Relaxed surfaces of Y2SiAl (P21/m)

Miller indices refer to the conventional cell with roughly a = 5.9 Å, b = 4.0 Å, c = 8.4 Å, beta = 108.9°. A slab's termination, or an adsorbate's site, needn't be the most stable one. Unless it was free, the lattice is the bulk crystal's, which may come from another functional.

A (10-1) slab (4 Al, 4 Si and 8 Y atoms, net moment 1.5 μB), relaxed in r2SCAN:
16
Lattice="3.9782 0 0 0 8.7009 0 0 0 23.8343" pbc="T T F"
Y 0.995 0.987 7.811
Y 0.995 5.524 7.794
Al 2.984 3.265 8.301
Si 2.984 7.596 8.434
Si 0.995 3.273 9.909
Al 0.995 7.601 10.042
Y 2.984 1.157 10.718
Y 2.984 5.361 10.765
Y 0.995 3.319 13.069
Y 0.995 7.523 13.116
Al 2.984 1.079 13.792
Si 2.984 5.408 13.925
Si 0.995 1.085 15.4
Al 0.995 5.416 15.533
Y 2.984 3.157 16.04
Y 2.984 7.694 16.024
